Relaxed structures from a DFT study of gaseous As(vinyl)2; name: divinylarsenic

They can include metastable forms and fragments. An ion may have rearranged or come apart. Learned potentials proposed many of the starting structures.

The neutral form of As(vinyl)2 (1 As, 4 C and 6 H atoms, doublet), relaxed in ωB97X-D3(BJ):
11
pbc="F F F"
As -0.767 -0.38 -0.609
C 1.531 -2.011 -1.016
C 1.033 -0.953 -0.366
H 2.558 -2.336 -0.877
H 0.927 -2.588 -1.71
H 1.67 -0.398 0.319
C -1.821 1.864 0.791
C -0.743 1.1 0.59
H -1.806 2.707 1.476
H -2.758 1.673 0.274
H 0.177 1.322 1.127

The cation of As(vinyl)2 (1 As, 4 C and 6 H atoms, charge +1, singlet), relaxed in ωB97X-D3(BJ):
11
pbc="F F F"
As -0.645 -0.333 -0.484
C 1.457 -2.006 -1.024
C 1.117 -0.914 -0.311
H 2.46 -2.421 -0.988
H 0.742 -2.517 -1.664
H 1.834 -0.406 0.326
C -1.839 1.806 0.741
C -0.666 1.15 0.643
H -1.951 2.681 1.376
H -2.721 1.489 0.191
H 0.212 1.471 1.194

The anion of As(vinyl)2 (1 As, 4 C and 6 H atoms, charge -1, singlet), relaxed in ωB97X-D3(BJ):
11
pbc="F F F"
As -0.884 -0.455 -0.669
C 1.595 -2.017 -0.988
C 0.94 -0.989 -0.419
H 2.64 -2.224 -0.766
H 1.106 -2.685 -1.694
H 1.512 -0.371 0.277
C -1.801 1.914 0.826
C -0.818 1.049 0.518
H -1.643 2.737 1.521
H -2.796 1.826 0.394
H 0.148 1.216 1.001
